Relaxed structures: amorphous Ge25Si8Se52.9Te14.1

A learned potential made each cell by melting and quenching, and set its density. DFT then relaxed only the atoms.

A cell of the glass (Ge20Se42Si6Te11), relaxed in r2SCAN-D3:
79
Lattice="13.6832 0 0 0 13.6832 0 0 0 13.6832" pbc="T T T"
Se 8.809 10.271 0.326
Ge 4.775 11.921 0.325
Ge 5.909 6.98 0.509
Se 3.489 2.343 0.641
Te 2.077 11.923 0.559
Ge 8.67 12.587 0.757
Se 10.937 13.286 0.776
Se 5.123 9.609 1.568
Te 0.244 4.706 1.696
Ge 2.538 5.893 1.767
Se 1.988 8.189 2.127
Se 10.594 3.27 2.151
Ge 7.341 10.048 2.204
Se 13.533 0.931 2.383
Si 11.253 1.107 2.436
Ge 4.143 3.058 2.819
Se 7.622 12.381 2.988
Se 4.43 5.374 3.121
Ge 5.202 13.415 3.137
Te 12.667 9.699 3.165
Se 6.232 2.063 3.32
Si 0.426 2.884 3.438
Se 7.843 8.366 3.791
Se 10.745 11.031 4.075
Se 2.453 2.352 4.371
Se 10.378 0.644 4.487
Ge 2.414 8.253 4.477
Ge 10.644 3.032 4.576
Te 1.502 12.459 4.767
Se 4.334 9.549 4.913
Se 12.901 3.471 5.294
Ge 9.463 9.374 5.255
Te 0.518 9.88 5.483
Te 5.517 12.699 5.737
Ge 7.332 1.884 5.894
Te 8.818 4.179 5.923
Se 2.235 6.358 5.855
Se 6.114 6.305 6.137
Te 10.949 7.451 6.136
Se 3.116 13.091 6.563
Se 7.988 10.321 6.873
Si 4.248 6.942 7.003
Te 5.099 2.623 7.235
Se 3.938 9.259 7.227
Se 11.574 11.052 8.132
Ge 11.493 8.674 8.351
Ge 9.29 11.567 8.449
Se 1.241 2.079 8.493
Te 8.743 0.467 8.582
Se 0.052 8.082 8.79
Se 3.836 6.153 9.133
Ge 5.358 4.313 9.162
Se 6.381 13.631 9.348
Te 11.902 4.137 9.41
Se 7.678 4.514 9.781
Ge 1.011 3.953 10.136
Se 10.091 7.97 10.134
Se 2.038 12.732 10.143
Se 12.038 0.226 10.196
Si 0.549 0.77 10.195
Se 8.766 10.863 10.671
Se 4.182 2.986 10.856
Ge 11.28 6.1 10.973
Si 0.149 8.581 11.039
Ge 6.95 12.29 11.217
Se 2.348 9.052 11.355
Ge 11.729 2.26 11.583
Se 12.803 10.487 11.743
Se 5.075 11.011 11.726
Si 7.684 5.481 11.842
Se 6.69 7.497 11.882
Ge 1.403 11.207 11.886
Se 0.599 2.178 12.036
Se 13.202 6.75 12.261
Se 9.812 5.372 12.712
Se 7.524 0.248 12.903
Ge 4.538 3.951 12.953
Se 3.537 6.181 13.214
Se 6.818 4.196 13.602

A cell of the glass (Ge20Se42Si7Te11), relaxed in r2SCAN-D3:
80
Lattice="13.7301 0 0 0 13.7301 0 0 0 13.7301" pbc="T T T"
Si 7.485 11.414 0.174
Se 2.285 1.638 0.43
Ge 11.489 5.434 0.354
Se 5.831 2.36 0.815
Si 13.197 13.444 1.036
Se 8.706 9.751 1.128
Te 12.253 7.575 1.44
Se 1.71 13.343 1.508
Se 5.76 11.709 1.661
Se 10.132 4.082 1.828
Se 8.246 5.511 1.908
Se 12.413 11.482 1.91
Ge 3.329 8.436 1.984
Se 2.491 6.24 2.302
Se 5.609 7.826 2.346
Se 12.103 1.18 2.42
Ge 6.788 3.733 2.471
Ge 6.846 9.836 2.617
Se 13.721 4.285 3.528
Ge 0.405 6.796 3.55
Si 12.187 12.982 3.639
Se 2.44 9.876 3.683
Se 7.83 1.953 3.782
Se 5.128 4.396 4.005
Ge 10.777 6.333 4.28
Te 3.557 0.834 4.491
Se 10.145 8.709 4.796
Se 7.384 10.155 4.928
Ge 5.672 2.272 4.999
Se 10.484 12.54 5.077
Se 0.264 12.957 5.065
Se 5.476 11.391 5.485
Te 8.386 5.507 5.592
Ge 3.875 9.614 5.611
Ge 0.667 4.025 5.769
Se 4.861 7.452 5.878
Ge 8.746 2.751 6.147
Ge 12.171 5.952 6.47
Ge 12.347 12.088 6.497
Te 2.376 2.14 6.555
Te 1.073 6.466 6.635
Si 10.748 9.133 6.925
Se 12.907 9.804 6.869
Se 12.426 3.648 7.147
Se 6.501 2.27 7.158
Se 2.414 9.954 7.477
Se 9.342 10.658 7.876
Ge 8.777 6.097 8.068
Ge 5.025 7.264 8.268
Se 10.945 7.27 8.36
Se 12.249 13.108 8.618
Te 4.267 4.802 8.664
Se 7.3 7.665 9.052
Se 9.323 4.067 9.152
Te 4.045 9.458 9.34
Si 10.503 11.877 9.478
Se 8.941 13.555 9.707
Te 1.182 2.442 10.18
Te 0.562 6.447 10.489
Ge 2.521 4.765 10.633
Te 13.23 9.641 10.899
Ge 12.7 4.194 11.064
Se 5.991 0.991 11.26
Si 9.006 4.558 11.375
Se 10.968 10.77 11.401
Se 2.523 12.404 11.526
Si 7.663 13.153 11.542
Se 6.787 11.057 11.741
Se 6.8 4.939 11.804
Se 10.401 6.228 12.047
Ge 1.47 0.665 12.129
Se 9.402 2.567 12.393
Ge 7.028 2.706 12.543
Se 12.867 0.134 12.566
Se 3.265 4.824 12.827
Ge 0.924 10.95 12.881
Te 2.94 8.984 13.144
Ge 1.337 6.434 13.416
Se 13.235 3.961 13.506
Se 8.755 13.283 13.552

A cell of the glass (Ge20Se42Si6Te11), relaxed in r2SCAN-D3:
79
Lattice="13.6832 0 0 0 13.6832 0 0 0 13.6832" pbc="T T T"
Ge 9.866 3.574 0.134
Ge 9.174 10.815 0.208
Se 9.66 5.973 0.265
Te 5.706 9.596 0.889
Ge 2.257 10.427 0.918
Se 3.319 4.541 1.008
Ge 4.333 11.952 0.989
Se 2.115 0.715 1.129
Ge 5.614 3.926 1.119
Se 13.621 10.813 1.518
Se 2.811 8.167 1.747
Te 6.09 1.574 2.14
Se 13.531 3.489 2.145
Ge 2.129 2.851 2.158
Se 9.775 3.216 2.518
Ge 9.047 5.453 2.463
Se 6.545 5.728 2.572
Se 12.894 7.413 2.656
Te 8.282 11.152 2.651
Si 2.53 0.107 3.328
Si 1.319 7.916 3.418
Se 4.153 12.249 3.488
Te 10.345 12.73 3.517
Ge 13.454 5.337 3.631
Ge 0.057 11.152 3.847
Se 9.566 7.223 3.924
Se 2.916 2.189 4.274
Se 1.864 5.952 4.522
Se 0.676 13.319 4.551
Te 6.841 2.394 4.71
Te 5.575 4.765 4.807
Se 11.604 10.958 4.842
Se 1.359 9.545 5.015
Se 12.012 4.454 5.328
Ge 10.558 6.228 5.863
Se 7.35 8.491 6.689
Se 3.744 7.643 6.853
Se 11.443 8.171 6.896
Ge 0.317 2.331 7.009
Se 8.979 4.975 7.047
Se 4.852 11.194 7.125
Se 3.304 3.991 7.34
Si 5.355 9.053 7.665
Se 12.509 0.447 7.849
Se 2.284 0.77 7.884
Ge 7.879 6.748 8.192
Ge 4.049 5.942 8.478
Ge 0.659 6.79 8.536
Se 5.767 1.889 8.787
Se 0.834 11.096 8.921
Si 3.559 2.397 9.011
Te 13.385 4.209 8.996
Si 0.544 13.343 9.064
Se 6.207 5.505 9.328
Ge 10.974 8.356 9.267
Si 5.498 11.354 9.339
Se 10.646 10.708 9.437
Se 7.533 12.381 9.535
Se 5.467 9.152 9.93
Te 9.059 3.156 10.046
Se 8.998 7.391 10.143
Se 2.614 6.544 10.273
Ge 6.082 0.285 10.516
Te 12.978 7.685 10.711
Se 4.164 12.594 10.718
Te 11.314 1.743 10.792
Se 3.062 2.835 11.12
Ge 1.24 4.552 11.214
Se 0.482 -0.001 11.32
Ge 0.281 11.214 11.262
Ge 11.505 10.887 11.665
Se 1.999 9.929 12.232
Ge 7.96 2.86 12.346
Se 6.785 0.821 12.747
Se 6.339 4.582 12.653
Se 7.163 10.457 12.675
Se 11.979 3.117 12.861
Te 10.414 12.875 12.935
Se 10.8 9.136 13.104

A cell of the glass (Ge20Se43Si6Te12), relaxed in r2SCAN-D3:
81
Lattice="13.812 0 0 0 13.812 0 0 0 13.812" pbc="T T T"
Se 1.452 7.943 0.535
Ge 3.833 8.093 0.57
Se 8.041 5.386 0.836
Te 1.085 1.399 1.144
Ge 10.36 5.64 1.072
Te 4.626 10.427 1.414
Se 4.97 2.684 1.795
Te 11.377 3.34 1.856
Se 4.979 6.833 2.248
Se 8.847 0.2 2.295
Se 1.922 5.167 2.363
Ge 2.669 3.005 2.526
Se 8.039 9.314 2.475
Se 11.023 7.249 2.738
Si 5.852 8.839 2.948
Se 11.348 10.93 3.033
Ge 13.559 12.009 3.58
Ge 10.471 12.973 3.731
Si 5.089 1.529 3.831
Si 9.085 7.801 3.829
Se 5.519 13.115 3.763
Se 12.423 0.379 4.095
Si 7.632 0.158 4.206
Se 7.856 5.916 4.165
Ge 2.75 6.368 4.467
Se 2.997 1.962 4.632
Se 6.918 2.221 4.977
Se 5.512 8.935 5.232
Te 0.606 4.723 5.452
Se 4.509 5.013 5.607
Se 8.979 12.858 5.635
Ge 6.168 6.671 5.667
Ge 12.528 6.751 5.689
Se 9.632 8.806 5.845
Ge 1.239 9.157 5.764
Se 13.267 11.003 6.029
Se 10.869 5.19 6.754
Se 2.883 10.526 7.03
Se 1.591 0.222 7.076
Ge 9.385 6.9 7.269
Si 1.115 11.837 7.4
Se 11.776 0.922 7.805
Se 0.965 3.988 7.864
Se 7.146 6.372 7.852
Te 13.705 7.93 7.911
Se 6.511 12.199 8.265
Se 4.22 2.437 8.585
Ge 0.023 0.408 8.846
Se 3.723 6.841 8.847
Ge 1.458 6.078 8.853
Te 6.296 9.819 9.01
Te 10.51 2.513 9.345
Se 10.267 7.883 9.387
Se 6.327 1.893 9.485
Se 0.12 11.926 9.483
Se 9.967 11.522 9.838
Ge 8.64 9.611 10.161
Ge 5.961 13.431 10.217
Ge 2.999 1.789 10.536
Se 0.625 1.983 10.547
Te 7.985 4.631 10.795
Te 3.505 13.097 10.995
Ge 3.076 7.407 11.064
Se 1.164 5.986 11.207
Se 2.604 9.711 11.276
Ge 9.486 6.675 11.469
Te 10.674 1.121 11.71
Ge 9.355 12.693 11.841
Se 12.714 9.32 12.102
Se 7.012 12.756 12.233
Se 8.462 8.646 12.331
Ge 12.547 11.811 12.274
Se 3.811 2.988 12.388
Se 4.823 6.933 12.555
Se 11.429 6.091 12.755
Si 0.955 9.68 12.897
Te 8.705 3.337 13.096
Ge 3.768 0.957 13.725
Te 13.336 3.317 13.711
Se 0.844 11.75 13.769
Se 10.406 11.895 13.757

A cell of the glass (Ge20Se42Si7Te11), relaxed in r2SCAN-D3:
80
Lattice="13.7301 0 0 0 13.7301 0 0 0 13.7301" pbc="T T T"
Ge 11.595 5.034 0.001
Se 3.551 4.889 0.22
Se 2.57 8.79 0.179
Se 9.885 6.839 0.275
Se 7.034 3.343 0.649
Si 12.641 11.93 0.926
Se 6.15 7.077 1.171
Te 5.021 11.468 1.205
Si 5.536 4.885 1.391
Se 8.299 9.685 1.412
Ge 10.77 9.101 1.496
Ge 7.067 13.14 1.664
Ge 0.636 4.951 1.918
Se 11.892 3.854 2.1
Se 0.386 10.659 2.172
Se 11.738 13.148 2.696
Si 6.778 2.556 2.801
Se 13.253 7.058 2.854
Se 5.536 0.738 3.111
Te 8.679 11.354 3.291
Se 8.913 2.169 3.493
Te 4.572 9.889 3.46
Si 11.674 5.665 3.558
Se 9.519 6.42 3.647
Se 5.618 4.402 3.657
Si 13.435 12.099 3.802
Te 1.769 13.478 4.203
Ge 3.415 3.035 5.009
Se 1.743 4.811 4.98
Ge 7.449 10.544 5.484
Te 5.107 11.625 5.468
Se 11.924 4.714 5.621
Se 12.646 11.082 5.688
Ge 8.619 1.95 5.854
Ge 9.73 5.599 5.879
Te 7.015 8.067 6.135
Se 10.778 1.026 6.265
Te 0.868 0.754 6.604
Se 8.046 4.11 6.641
Se 6.811 0.734 6.858
Se 9.175 11.482 6.862
Se 4.688 3.736 7.01
Te 13.491 7.498 7.114
Ge 1.693 5.743 7.165
Ge 0.374 12.026 7.336
Se 2.361 10.719 7.395
Te 9.322 7.588 7.505
Se 3.452 7.295 7.693
Si 7.862 12.863 8.109
Si 1.696 8.691 8.174
Ge 10.783 1.174 8.623
Se 10.978 3.539 8.735
Ge 3.472 3.073 8.882
Se 1.348 4.161 8.931
Se 6.098 11.638 8.862
Se 3.259 0.741 9.356
Se 13.053 12.086 9.482
Se 12.906 0.684 9.574
Se 9.109 0.019 9.823
Se 1.015 8.63 10.385
Se 11.376 6.572 10.525
Se 4.964 3.59 10.672
Ge 10.176 4.51 10.69
Se 7.989 5.436 10.956
Se 8.663 9.387 11.131
Se 3.41 11.528 11.086
Se 4.808 7.797 11.247
Ge 5.866 11.641 11.3
Ge 4.37 1.398 11.391
Ge 9.385 7.249 11.631
Ge 2.928 9.278 11.59
Se 6.285 0.12 12.12
Se 10.646 3.191 12.578
Ge 6.718 9.56 12.722
Te 0.213 5.581 13.016
Se 13.55 13.518 13.344
Te 2.76 1.518 13.359
Se 11.354 10.635 13.357
Ge 4.224 7.139 13.512
Ge 2.098 12.649 13.574

A cell of the glass (Ge20Se42Si6Te11), relaxed in r2SCAN-D3:
79
Lattice="13.6832 0 0 0 13.6832 0 0 0 13.6832" pbc="T T T"
Si 1.754 12.178 0.151
Te 7.695 3.226 0.733
Ge 2.882 9.37 0.702
Ge 2.356 5.997 0.826
Ge 9.64 7.646 0.805
Te 5.044 2.703 0.903
Se 0.693 10.303 0.94
Se 8.675 12.426 0.955
Se 1.498 0.237 1.626
Se 10.981 9.483 1.553
Te 7.384 8.575 1.727
Ge 12.395 4.905 1.795
Si 9.02 10.488 2.131
Se 10.179 5.692 2.154
Se 4.33 6.245 2.15
Se 12.211 2.735 2.792
Te 0.543 6.624 2.8
Se 3.608 8.396 2.831
Te 5.238 12.815 3.005
Ge 7.807 13.147 3.037
Se 12.039 12.195 3.225
Se 8.687 1.55 3.561
Ge 0.574 12.82 3.565
Se 2.284 3.216 3.684
Se 8.8 11.297 4.293
Si 0.145 2.737 4.375
Se 2.178 11.305 4.419
Te 7.434 5.406 4.655
Si 1.642 5.103 4.77
Ge 8.907 7.737 4.91
Se 0.166 0.706 5.433
Ge 11.212 13.119 5.381
Ge 5.151 12.496 5.537
Ge 7.348 2.21 5.576
Se 13.512 4.389 5.929
Se 3.408 5.98 5.891
Se 10.617 6.514 6.499
Se 4.646 10.432 6.521
Se 7.186 13.408 6.61
Ge 8.913 4.875 6.719
Se 3.62 0.294 6.756
Te 12.132 11.011 6.847
Se 9.461 2.623 6.885
Se 7.645 8.784 6.898
Ge 2.34 11.382 6.911
Se 0.79 8.215 7.109
Ge 6.077 6.867 7.265
Ge 2.493 6.836 8.012
Ge 5.494 0.331 8.263
Ge 9.358 7.742 8.519
Se 9.046 11.408 8.715
Se 7.827 5.655 8.753
Se 5.731 2.517 9.049
Te 4.43 8.064 9.151
Ge 11.332 11.898 9.178
Te 13.407 8.694 9.371
Se 12.259 0.386 9.506
Se 1.553 5.224 9.529
Se 11.47 5.057 9.6
Se 5.404 12.354 9.925
Si 13.261 6.268 10.099
Ge 7.721 12.173 10.528
Se 8.556 0.61 11.186
Ge 6.621 1.981 11.222
Te 7.401 8.22 11.394
Se 11.726 11.136 11.415
Te 11.795 3.016 11.586
Si 12.705 13.23 11.627
Se 1.33 12.963 11.732
Se 7.433 4.067 11.987
Se 9.718 7.391 12.095
Se 7.447 10.589 12.328
Se 13.07 6.812 12.363
Se 4.974 0.996 12.684
Se 2.817 7.616 12.824
Ge 13.127 4.588 13.15
Se 11.863 0.79 13.264
Se 1.774 3.963 13.49
Se 3.9 11.338 13.562
